Relaxed surfaces of Hg8NiZn3Te12 (P1)

Miller indices refer to the conventional cell with roughly a = 7.8 Å, b = 10.1 Å, c = 10.1 Å, alpha = 95.6°, beta = 97.6°, gamma = 82.4°. A slab's termination, or an adsorbate's site, needn't be the most stable one. Unless it was free, the lattice is the bulk crystal's, which may come from another functional.

A (011) slab (32 Hg, 4 Ni, 48 Te and 12 Zn atoms), relaxed in r2SCAN+rVV10 with the first 32 atoms held:
96
Lattice="15.4566 0 0 -5.1798 14.7545 0 0 0 25.7357" pbc="T T F"
Te 3.93 8.233 11.447
Te 11.658 8.233 11.447
Te 6.507 0.819 11.61
Te 14.236 0.819 11.61
Hg 6.416 3.615 11.683
Hg 14.144 3.615 11.683
Hg 1.25 7.372 11.705
Hg 8.979 7.372 11.705
Hg 3.822 11.033 11.667
Hg 11.55 11.033 11.667
Te 1.341 4.551 11.855
Te 9.069 4.551 11.855
Te -1.247 11.928 11.887
Te 6.481 11.928 11.887
Hg -1.369 14.742 11.852
Hg 6.359 14.742 11.852
Hg 5.126 7.374 13.849
Hg 12.854 7.374 13.849
Te 5.039 4.553 13.95
Te 12.767 4.553 13.95
Zn 2.562 3.701 14.014
Zn 10.29 3.701 14.014
Zn -0.007 11.032 14.024
Zn 7.722 11.032 14.024
Te 2.467 11.915 13.971
Te 10.195 11.915 13.971
Hg -5.16 14.742 14.013
Hg 2.568 14.742 14.013
Te 0.037 8.387 14.056
Te 7.765 8.387 14.056
Te 2.631 1.054 14.183
Te 10.359 1.054 14.183
Te 1.255 4.532 6.996
Te 8.983 4.532 6.996
Te -1.35 11.903 6.97
Te 6.378 11.903 6.97
Te 6.598 1.05 7.191
Te 14.327 1.05 7.191
Te 3.935 8.459 7.201
Te 11.664 8.459 7.201
Hg 1.566 7.157 7.835
Hg 9.294 7.157 7.835
Hg -0.948 14.506 7.82
Hg 6.781 14.506 7.82
Zn -0.949 3.539 7.917
Zn 6.779 3.539 7.917
Zn -3.573 10.949 7.855
Zn 4.155 10.949 7.855
Ni 4.999 7.411 9.252
Ni 12.728 7.411 9.252
Zn 7.694 0.072 9.358
Zn 15.422 0.072 9.358
Hg 2.517 3.794 9.385
Hg 10.245 3.794 9.385
Hg -0.167 11.093 9.383
Hg 7.561 11.093 9.383
Te 2.508 12.153 9.408
Te 10.236 12.153 9.408
Te 5.175 4.847 9.459
Te 12.903 4.847 9.459
Te -0.331 8.256 9.543
Te 7.397 8.256 9.543
Te 2.448 0.942 9.58
Te 10.176 0.942 9.58
Te 1.234 4.721 16.054
Te 8.962 4.721 16.054
Te 3.692 8.278 16.112
Te 11.42 8.278 16.112
Te -1.261 12.069 16.096
Te 6.468 12.069 16.096
Ni -1.382 14.629 16.124
Ni 6.346 14.629 16.124
Te 6.132 0.894 16.153
Te 13.861 0.894 16.153
Zn 1.194 7.383 16.245
Zn 8.922 7.383 16.245
Hg 6.295 3.744 16.385
Hg 14.023 3.744 16.385
Hg 3.792 11.117 16.385
Hg 11.52 11.117 16.385
Hg 2.908 3.405 17.826
Hg 10.636 3.405 17.826
Hg -4.917 14.451 17.786
Hg 2.812 14.451 17.786
Hg -2.299 7.069 17.854
Hg 5.429 7.069 17.854
Hg 0.378 10.716 17.878
Hg 8.107 10.716 17.878
Te 2.799 0.699 18.31
Te 10.527 0.699 18.31
Te 0.188 8.058 18.561
Te 7.917 8.058 18.561
Te 2.696 11.895 18.832
Te 10.424 11.895 18.832
Te 5.229 4.506 18.855
Te 12.957 4.506 18.855

A (011) slab (32 Hg, 4 Ni, 48 Te and 12 Zn atoms), relaxed in r2SCAN+rVV10 with the first 32 atoms held:
96
Lattice="15.4566 0 0 -5.1798 14.7545 0 0 0 25.7666" pbc="T T F"
Te 5.209 4.712 11.784
Te 12.937 4.712 11.784
Ni 5.067 7.253 11.793
Ni 12.795 7.253 11.793
Te 2.57 12.096 11.772
Te 10.298 12.096 11.772
Zn 2.539 14.743 11.83
Zn 10.267 14.743 11.83
Te 2.489 0.82 11.889
Te 10.217 0.82 11.889
Hg 2.601 3.63 11.918
Hg 10.329 3.63 11.918
Te -0.293 8.206 11.891
Te 7.435 8.206 11.891
Hg -0.03 11.005 11.913
Hg 7.698 11.005 11.913
Te 3.93 8.233 13.849
Te 11.658 8.233 13.849
Te 6.507 0.819 14.011
Te 14.236 0.819 14.011
Hg 6.416 3.615 14.085
Hg 14.144 3.615 14.085
Hg 1.25 7.372 14.107
Hg 8.979 7.372 14.107
Hg 3.822 11.033 14.069
Hg 11.55 11.033 14.069
Te 1.341 4.551 14.256
Te 9.069 4.551 14.256
Te -1.247 11.928 14.288
Te 6.481 11.928 14.288
Hg -1.369 14.742 14.254
Hg 6.359 14.742 14.254
Te 2.693 0.858 6.986
Te 10.421 0.858 6.986
Te 0.073 8.204 7.069
Te 7.801 8.204 7.069
Te 5.346 4.498 7.331
Te 13.074 4.498 7.331
Te 2.751 11.831 7.281
Te 10.479 11.831 7.281
Hg 2.882 3.423 7.975
Hg 10.61 3.423 7.975
Hg 0.283 10.799 7.972
Hg 8.011 10.799 7.972
Hg -4.823 14.5 7.979
Hg 2.905 14.5 7.979
Hg -2.283 7.148 8.117
Hg 5.445 7.148 8.117
Hg 3.786 0.099 9.438
Hg 11.514 0.099 9.438
Hg 1.183 7.505 9.536
Hg 8.911 7.505 9.536
Zn 6.397 3.733 9.599
Zn 14.125 3.733 9.599
Zn 3.763 11.141 9.588
Zn 11.491 11.141 9.588
Te 1.149 4.644 9.716
Te 8.877 4.644 9.716
Te -1.471 12.015 9.694
Te 6.258 12.015 9.694
Te 6.446 1.062 9.78
Te 14.174 1.062 9.78
Te 3.837 8.488 9.932
Te 11.565 8.488 9.932
Te 4.993 4.594 16.302
Te 12.722 4.594 16.302
Hg 5.006 7.445 16.345
Hg 12.734 7.445 16.345
Te 2.429 11.977 16.322
Te 10.158 11.977 16.322
Te -0.023 8.439 16.425
Te 7.705 8.439 16.425
Hg 7.643 0.072 16.504
Hg 15.371 0.072 16.504
Te 2.599 1.043 16.546
Te 10.327 1.043 16.546
Zn 2.513 3.726 16.495
Zn 10.242 3.726 16.495
Zn -0.048 11.116 16.505
Zn 7.681 11.116 16.505
Zn 1.594 7.143 17.958
Zn 9.322 7.143 17.958
Hg -0.958 3.392 18.078
Hg 6.77 3.392 18.078
Hg -3.507 10.768 18.068
Hg 4.221 10.768 18.068
Ni -1.224 14.635 18.301
Ni 6.504 14.635 18.301
Te -1.17 12.141 18.638
Te 6.559 12.141 18.638
Te 1.425 4.659 18.694
Te 9.153 4.659 18.694
Te 6.247 0.773 18.819
Te 13.975 0.773 18.819
Te 3.835 8.131 18.807
Te 11.563 8.131 18.807

A (110) slab (32 Hg, 4 Ni, 48 Te and 12 Zn atoms), relaxed in r2SCAN+rVV10 with the first 32 atoms held:
96
Lattice="15.6373 0 0 2.5327 15.293 0 0 0 26.1874" pbc="T T F"
Hg 7.8 2.288 11.36
Hg 15.578 2.307 11.361
Hg 16.885 9.935 11.36
Hg 9.026 9.954 11.361
Te 7.745 7.458 11.594
Te 15.543 7.471 11.574
Te 8.991 15.118 11.574
Te 16.83 15.105 11.594
Hg 3.825 0.398 12.418
Hg 12.91 8.045 12.418
Hg 11.663 0.267 12.521
Te 3.805 5.401 12.494
Hg 5.111 7.914 12.521
Te 12.89 13.048 12.494
Te 11.696 5.487 12.65
Te 5.144 13.134 12.65
Hg 1.251 5.943 13.537
Hg 10.336 13.589 13.537
Hg 9.081 5.958 13.574
Hg 2.529 13.604 13.574
Te 7.795 3.481 13.914
Te 15.615 3.453 13.931
Te 9.063 11.1 13.931
Te 16.88 11.127 13.914
Hg 12.919 3.874 14.632
Hg 5.104 4.017 14.589
Hg 6.366 11.52 14.632
Hg 14.189 11.664 14.589
Te 3.743 1.566 15
Te 12.828 9.212 15
Te 11.522 1.463 15.077
Te 4.969 9.11 15.077
Te 6.55 7.401 7.179
Te 14.311 7.498 7.179
Te 15.635 15.047 7.179
Te 7.759 15.145 7.179
Hg 13.747 2.104 8.159
Hg 5.907 2.174 8.213
Hg 7.194 9.751 8.159
Hg 14.992 9.82 8.213
Te 2.366 5.507 8.32
Te 10.261 5.564 8.295
Te 3.709 13.21 8.295
Te 11.451 13.153 8.32
Hg 4.105 7.567 8.626
Hg 13.19 15.214 8.626
Hg 2.806 0.091 8.696
Hg 11.891 7.737 8.696
Zn 7.938 6.325 9.215
Zn 15.709 6.39 9.173
Zn 9.157 14.036 9.173
Zn 17.023 13.972 9.215
Te 14.148 4.189 9.72
Te 7.595 11.836 9.72
Te 6.324 4.213 9.834
Te 15.409 11.859 9.834
Ni 3.777 4.433 10.139
Ni 12.862 12.079 10.139
Zn 11.484 4.406 10.289
Zn 4.932 12.053 10.289
Te 10.47 1.957 10.511
Te 2.64 2.152 10.515
Te 3.917 9.603 10.511
Te 11.725 9.798 10.515
Zn 1.247 1.994 15.791
Zn 9.026 2.037 15.804
Zn 10.332 9.641 15.791
Zn 2.474 9.683 15.804
Te 16.664 7.444 15.94
Te 8.745 7.487 15.935
Te 10.112 15.09 15.94
Te 17.83 15.133 15.935
Zn 5.065 0.185 16.872
Ni 12.908 0.309 16.881
Te 5.244 5.63 16.937
Zn 14.15 7.832 16.872
Ni 6.356 7.955 16.881
Te 14.329 13.277 16.937
Te 12.95 5.465 16.994
Te 6.398 13.112 16.994
Hg 2.462 5.394 17.201
Hg 10.135 5.447 17.178
Hg 11.546 13.04 17.201
Hg 3.583 13.093 17.178
Te 1.372 3.082 18.187
Te 9.164 3.11 18.198
Hg 14.249 3.181 18.177
Hg 6.4 3.341 18.187
Te 10.457 10.728 18.187
Te 2.612 10.756 18.198
Hg 7.697 10.828 18.177
Hg 15.485 10.988 18.187
Te 12.437 1.348 19.033
Te 5.884 8.994 19.033
Te 4.755 1.425 19.084
Te 13.84 9.071 19.084

A (10-1) slab (16 Hg, 2 Ni, 24 Te and 6 Zn atoms, net moment 0.9 μB), relaxed in r2SCAN+rVV10 with the first 16 atoms held:
48
Lattice="10.0489 0 0 -0.1047 11.8923 0 0 0 26.1949" pbc="T T F"
Hg 9.364 4.42 11.305
Te 3.131 7.677 11.42
Hg 4.197 10.294 11.401
Te 8.225 1.84 11.577
Hg 5.231 6.111 12.443
Hg 0.269 0.188 12.475
Te 4.218 3.478 12.654
Te 9.196 9.455 12.654
Hg 1.259 7.795 13.541
Hg 6.229 1.732 13.595
Te 0.104 5.237 13.9
Te 4.996 11.075 13.998
Hg 2.19 3.51 14.603
Hg 7.181 9.419 14.619
Te 1.303 0.866 15.017
Te 6.265 6.773 14.984
Te 8.952 0.891 7.152
Te 3.731 6.882 7.266
Hg 0.278 2.908 8.145
Te 0.037 8.377 8.243
Hg 5.155 8.878 8.216
Te 5.141 2.493 8.288
Hg 5.56 5.202 8.56
Hg 0.53 11.036 8.596
Zn 7.25 1.242 9.187
Ni 2.022 7.115 9.193
Te 1.623 4.618 9.656
Te 6.55 10.512 9.766
Zn 3.463 2.682 10.283
Zn 8.469 8.608 10.275
Te 2.334 0.273 10.497
Te 7.315 6.214 10.481
Ni 3.022 11.099 15.606
Zn 8.249 5.22 15.787
Te 2.549 8.617 15.929
Te 7.53 2.648 15.961
Zn 9.452 0.993 16.909
Zn 4.425 6.893 16.898
Te 3.296 4.504 17.015
Te 8.307 10.447 17.007
Hg 5.03 2.304 17.141
Hg 0.088 8.303 17.161
Te 3.772 11.852 17.922
Te 8.959 6.053 18.18
Hg 5.735 9.932 18.209
Hg 0.75 4.014 18.294
Te 0.542 1.482 19.139
Te 5.458 7.443 19.162
